Relaxed structures: P63/mmc Ti2InN(0001) on R-3m RbLaSe2(0001)

9 cells of Ti2InN(0001) on 4 of RbLaSe2(0001), with [1-210] along [1-210]; the film is strained by −3.4% and −3.4% in the plane and +2.3% along its normal. The learned potential PET-MAD placed the film on the substrate, for up to three pairs of terminations. DFT then relaxed up to 6 Å on each side of the interface, with the rest of the substrate held and the rest of the film rigid, and the same atoms of each slab alone.

The interface (18 In, 12 La, 18 N, 12 Rb, 24 Se and 36 Ti atoms), relaxed in r2SCAN+rVV10:
120
Lattice="-8.8856 0 0 4.4428 -7.6952 0 0 0 51.84" pbc="T T F"
Rb -2.254 -3.869 6.779
Rb -4.475 -0.021 6.779
Se -4.442 -5.13 8.82
Se -0.011 -5.135 8.778
Se -6.664 -1.282 8.82
Se -2.232 -1.287 8.778
La -2.246 -6.425 10.419
La 2.24 -6.402 10.38
La -4.468 -2.578 10.419
La 0.019 -2.554 10.38
Se -2.221 -3.848 12.01
Se 2.221 -3.848 12.01
Se -4.443 0 12.01
Se 0 0 12.01
Rb -4.443 -5.13 14.339
Rb 0 -5.13 14.339
Rb -6.664 -1.282 14.339
Rb -2.221 -1.282 14.339
Se -2.221 -6.413 16.667
Se 2.221 -6.413 16.667
Se -4.443 -2.565 16.667
Se 0 -2.565 16.667
La -2.221 -3.848 18.282
La 2.221 -3.848 18.282
La -4.443 0 18.282
La 0 0 18.282
Se -4.443 -5.13 19.896
Se 0 -5.13 19.896
Se -6.664 -1.282 19.896
Se -2.221 -1.282 19.896
Rb -2.221 -6.413 22.225
Rb 2.221 -6.413 22.225
Rb -4.443 -2.565 22.225
Rb 0 -2.565 22.225
Se -4.421 -7.681 24.513
Se -2.235 -3.855 24.512
Se -6.642 -3.835 24.513
Se -4.456 -0.007 24.512
La 0.022 -5.116 26.1
La -2.199 -1.268 26.101
La -4.46 -5.138 26.159
La -6.681 -1.291 26.158
Se -2.209 -6.405 27.73
Se 2.216 -6.414 27.7
Se -4.431 -2.555 27.73
Se -0.006 -2.568 27.698
Rb 0.031 -7.672 29.725
Rb -2.195 -3.831 29.723
In -1.773 -5.455 33.242
In 1.179 -5.451 33.222
In -4.74 -5.446 33.224
In -6.232 -2.886 33.215
In -0.301 -2.885 33.235
In -7.71 -0.32 33.212
In -1.786 -0.32 33.215
In -3.266 -2.874 33.257
In -4.749 -0.325 33.323
Ti -3.251 -6.311 35.698
Ti -0.291 -6.306 35.713
Ti 2.671 -6.311 35.698
Ti -4.735 -3.743 35.7
Ti -1.773 -3.745 35.703
Ti 1.19 -3.746 35.698
Ti -6.221 -1.182 35.707
Ti -3.249 -1.181 35.715
Ti -0.293 -1.179 35.697
N -4.733 -7.166 36.875
N -1.772 -7.166 36.88
N 1.193 -7.164 36.881
N -6.214 -4.602 36.875
N -3.253 -4.601 36.877
N -0.289 -4.598 36.882
N -7.697 -2.037 36.878
N -4.734 -2.036 36.88
N -1.768 -2.037 36.882
Ti -4.733 -5.457 38.025
Ti -1.773 -5.457 38.029
Ti 1.193 -5.455 38.027
Ti -6.214 -2.892 38.028
Ti -3.252 -2.892 38.029
Ti -0.289 -2.889 38.026
Ti -7.696 -0.325 38.027
Ti -4.733 -0.327 38.03
Ti -1.769 -0.324 38.028
In -3.249 -6.312 40.438
In -0.287 -6.312 40.438
In 2.674 -6.312 40.438
In -4.73 -3.747 40.438
In -1.768 -3.747 40.438
In 1.194 -3.747 40.438
In -6.211 -1.182 40.438
In -3.249 -1.182 40.438
In -0.287 -1.182 40.438
Ti -4.732 -5.458 42.823
Ti -1.77 -5.458 42.823
Ti 1.192 -5.458 42.823
Ti -6.213 -2.893 42.823
Ti -3.251 -2.893 42.823
Ti -0.289 -2.893 42.823
Ti -7.694 -0.328 42.823
Ti -4.732 -0.328 42.823
Ti -1.77 -0.328 42.823
N -4.733 -7.168 43.976
N -1.771 -7.168 43.976
N 1.191 -7.168 43.976
N -6.214 -4.603 43.976
N -3.252 -4.603 43.976
N -0.29 -4.603 43.976
N -7.694 -2.038 43.976
N -4.732 -2.038 43.976
N -1.771 -2.038 43.976
Ti -3.254 -6.318 45.136
Ti -0.292 -6.318 45.136
Ti 2.67 -6.318 45.136
Ti -4.735 -3.753 45.136
Ti -1.773 -3.753 45.136
Ti 1.189 -3.753 45.136
Ti -6.216 -1.188 45.136
Ti -3.254 -1.188 45.136
Ti -0.292 -1.188 45.136

The strained slab of P63/mmc Ti2InN(0001) alone (18 In, 18 N and 36 Ti atoms), relaxed in r2SCAN+rVV10:
72
Lattice="-8.8856 0 0 4.4428 -7.6952 0 0 0 25.6" pbc="T T F"
In -4.75 -5.444 6.836
In -1.788 -5.444 6.836
In 1.174 -5.444 6.836
In -6.231 -2.879 6.836
In -3.269 -2.879 6.836
In -0.307 -2.879 6.836
In -7.712 -0.314 6.836
In -4.75 -0.314 6.837
In -1.788 -0.314 6.836
Ti -3.258 -6.304 9.299
Ti -0.297 -6.304 9.299
Ti 2.666 -6.304 9.299
Ti -4.739 -3.739 9.299
Ti -1.777 -3.739 9.299
Ti 1.185 -3.739 9.299
Ti -6.22 -1.174 9.299
Ti -3.258 -1.174 9.299
Ti -0.296 -1.173 9.299
N -4.738 -7.16 10.477
N -1.776 -7.16 10.477
N 1.186 -7.16 10.477
N -6.219 -4.595 10.477
N -3.257 -4.595 10.477
N -0.295 -4.595 10.477
N -7.7 -2.03 10.477
N -4.738 -2.03 10.477
N -1.776 -2.03 10.477
Ti -4.738 -5.449 11.624
Ti -1.776 -5.449 11.624
Ti 1.186 -5.449 11.624
Ti -6.219 -2.884 11.624
Ti -3.257 -2.884 11.624
Ti -0.295 -2.884 11.624
Ti -7.7 -0.319 11.624
Ti -4.738 -0.319 11.624
Ti -1.776 -0.319 11.624
In -3.254 -6.305 14.036
In -0.292 -6.305 14.036
In 2.669 -6.305 14.036
In -4.735 -3.74 14.036
In -1.774 -3.74 14.036
In 1.188 -3.74 14.036
In -6.216 -1.175 14.036
In -3.254 -1.175 14.036
In -0.293 -1.175 14.036
Ti -4.737 -5.451 16.421
Ti -1.775 -5.451 16.421
Ti 1.186 -5.451 16.421
Ti -6.218 -2.886 16.421
Ti -3.256 -2.886 16.421
Ti -0.295 -2.886 16.421
Ti -7.699 -0.321 16.421
Ti -4.737 -0.321 16.421
Ti -1.775 -0.321 16.421
N -4.738 -7.161 17.574
N -1.776 -7.161 17.574
N 1.186 -7.161 17.574
N -6.219 -4.596 17.574
N -3.257 -4.596 17.574
N -0.295 -4.596 17.574
N -7.699 -2.031 17.574
N -4.738 -2.031 17.574
N -1.776 -2.031 17.574
Ti -3.259 -6.311 18.734
Ti -0.297 -6.311 18.734
Ti 2.665 -6.311 18.734
Ti -4.74 -3.746 18.734
Ti -1.778 -3.746 18.734
Ti 1.184 -3.746 18.734
Ti -6.221 -1.181 18.734
Ti -3.259 -1.181 18.734
Ti -0.297 -1.181 18.734

The interface (18 In, 12 La, 18 N, 12 Rb, 24 Se and 36 Ti atoms), relaxed in r2SCAN+rVV10:
120
Lattice="-8.8856 0 0 4.4428 -7.6952 0 0 0 51.84" pbc="T T F"
Rb -2.254 -3.869 6.654
Rb -4.475 -0.021 6.654
Se -4.442 -5.13 8.695
Se -0.011 -5.135 8.654
Se -6.664 -1.282 8.695
Se -2.232 -1.287 8.654
La -2.246 -6.425 10.295
La 2.24 -6.402 10.256
La -4.468 -2.578 10.295
La 0.019 -2.554 10.256
Se -2.221 -3.848 11.886
Se 2.221 -3.848 11.886
Se -4.443 0 11.886
Se 0 0 11.886
Rb -4.443 -5.13 14.214
Rb 0 -5.13 14.214
Rb -6.664 -1.282 14.214
Rb -2.221 -1.282 14.214
Se -2.221 -6.413 16.543
Se 2.221 -6.413 16.543
Se -4.443 -2.565 16.543
Se 0 -2.565 16.543
La -2.221 -3.848 18.157
La 2.221 -3.848 18.157
La -4.443 0 18.157
La 0 0 18.157
Se -4.443 -5.13 19.772
Se 0 -5.13 19.772
Se -6.664 -1.282 19.772
Se -2.221 -1.282 19.772
Rb -2.221 -6.413 22.101
Rb 2.221 -6.413 22.101
Rb -4.443 -2.565 22.101
Rb 0 -2.565 22.101
Se -4.421 -7.682 24.401
Se -2.239 -3.86 24.394
Se -6.644 -3.835 24.404
Se -4.463 -0.008 24.393
La 0.014 -5.121 25.999
La -2.209 -1.274 25.992
La -4.459 -5.14 26.066
La -6.682 -1.289 26.065
Se -2.2 -6.397 27.624
Se 2.202 -6.427 27.579
Se -4.424 -2.553 27.61
Se -0.019 -2.573 27.578
Rb -2.208 -3.812 29.722
Rb -4.419 -0.003 29.722
Ti -4.067 -5.654 33.375
Ti -1.111 -5.658 33.396
Ti 1.841 -5.665 33.372
Ti -5.546 -3.089 33.37
Ti -2.593 -3.092 33.401
Ti 0.359 -3.098 33.369
Ti -7.028 -0.526 33.372
Ti -4.073 -0.528 33.402
Ti -1.124 -0.535 33.367
N -2.591 -6.52 34.523
N 0.379 -6.516 34.534
N 3.337 -6.518 34.508
N -4.072 -3.955 34.526
N -1.102 -3.95 34.534
N 1.857 -3.952 34.505
N -5.554 -1.39 34.526
N -2.583 -1.385 34.535
N 0.376 -1.387 34.507
Ti -4.069 -7.376 35.662
Ti -1.107 -7.375 35.673
Ti 1.865 -7.37 35.671
Ti -5.55 -4.81 35.663
Ti -2.587 -4.811 35.673
Ti 0.383 -4.805 35.669
Ti -7.03 -2.246 35.662
Ti -4.069 -2.246 35.674
Ti -1.097 -2.24 35.67
In -4.062 -5.666 38.089
In -1.1 -5.666 38.089
In 1.862 -5.666 38.089
In -5.543 -3.101 38.089
In -2.581 -3.101 38.089
In 0.381 -3.101 38.089
In -7.024 -0.536 38.089
In -4.062 -0.536 38.089
In -1.1 -0.536 38.089
Ti -4.061 -7.377 40.468
Ti -1.099 -7.377 40.468
Ti 1.863 -7.377 40.468
Ti -5.542 -4.811 40.468
Ti -2.58 -4.811 40.468
Ti 0.382 -4.811 40.468
Ti -7.022 -2.246 40.468
Ti -4.061 -2.246 40.468
Ti -1.099 -2.246 40.468
N -2.579 -6.52 41.63
N 0.383 -6.52 41.63
N 3.344 -6.52 41.63
N -4.06 -3.955 41.63
N -1.098 -3.955 41.63
N 1.863 -3.955 41.63
N -5.541 -1.39 41.63
N -2.579 -1.39 41.63
N 0.383 -1.39 41.63
Ti -4.058 -5.664 42.776
Ti -1.096 -5.664 42.776
Ti 1.865 -5.664 42.776
Ti -5.539 -3.099 42.776
Ti -2.577 -3.099 42.776
Ti 0.384 -3.099 42.776
Ti -7.02 -0.534 42.776
Ti -4.058 -0.534 42.776
Ti -1.097 -0.534 42.776
In -4.056 -7.367 45.258
In -1.094 -7.367 45.258
In 1.868 -7.367 45.258
In -5.537 -4.802 45.258
In -2.575 -4.802 45.258
In 0.387 -4.802 45.258
In -7.018 -2.237 45.258
In -4.056 -2.237 45.258
In -1.094 -2.237 45.258

The strained slab of P63/mmc Ti2InN(0001) alone (18 In, 18 N and 36 Ti atoms), relaxed in r2SCAN+rVV10:
72
Lattice="-8.8856 0 0 4.4428 -7.6952 0 0 0 25.6" pbc="T T F"
Ti -4.078 -5.645 6.849
Ti -1.116 -5.645 6.849
Ti 1.846 -5.645 6.849
Ti -5.559 -3.08 6.849
Ti -2.597 -3.08 6.849
Ti 0.365 -3.08 6.849
Ti -7.04 -0.515 6.849
Ti -4.078 -0.515 6.849
Ti -1.116 -0.515 6.849
N -2.589 -6.504 7.995
N 0.373 -6.504 7.995
N 3.335 -6.504 7.995
N -4.07 -3.939 7.995
N -1.108 -3.939 7.995
N 1.854 -3.939 7.995
N -5.551 -1.374 7.995
N -2.589 -1.374 7.995
N 0.373 -1.374 7.995
Ti -4.067 -7.361 9.143
Ti -1.106 -7.361 9.143
Ti 1.856 -7.361 9.143
Ti -5.549 -4.796 9.143
Ti -2.587 -4.796 9.143
Ti 0.375 -4.796 9.143
Ti -7.029 -2.231 9.143
Ti -4.068 -2.231 9.143
Ti -1.106 -2.231 9.143
In -4.066 -5.651 11.562
In -1.104 -5.651 11.562
In 1.858 -5.651 11.562
In -5.546 -3.086 11.562
In -2.585 -3.086 11.562
In 0.377 -3.086 11.562
In -7.027 -0.521 11.562
In -4.066 -0.521 11.562
In -1.104 -0.521 11.562
Ti -4.064 -7.362 13.941
Ti -1.102 -7.362 13.941
Ti 1.86 -7.362 13.941
Ti -5.545 -4.797 13.941
Ti -2.583 -4.797 13.941
Ti 0.379 -4.797 13.941
Ti -7.026 -2.232 13.941
Ti -4.064 -2.232 13.941
Ti -1.102 -2.232 13.941
N -2.583 -6.506 15.103
N 0.379 -6.506 15.103
N 3.341 -6.506 15.103
N -4.063 -3.941 15.103
N -1.102 -3.941 15.103
N 1.86 -3.941 15.103
N -5.544 -1.376 15.103
N -2.583 -1.376 15.103
N 0.379 -1.376 15.103
Ti -4.061 -5.649 16.249
Ti -1.1 -5.649 16.249
Ti 1.862 -5.649 16.249
Ti -5.543 -3.084 16.249
Ti -2.581 -3.084 16.249
Ti 0.381 -3.084 16.249
Ti -7.023 -0.519 16.249
Ti -4.061 -0.519 16.249
Ti -1.1 -0.519 16.249
In -4.059 -7.353 18.731
In -1.097 -7.353 18.731
In 1.864 -7.353 18.731
In -5.54 -4.788 18.731
In -2.578 -4.788 18.731
In 0.384 -4.788 18.731
In -7.021 -2.223 18.731
In -4.059 -2.223 18.731
In -1.097 -2.223 18.731
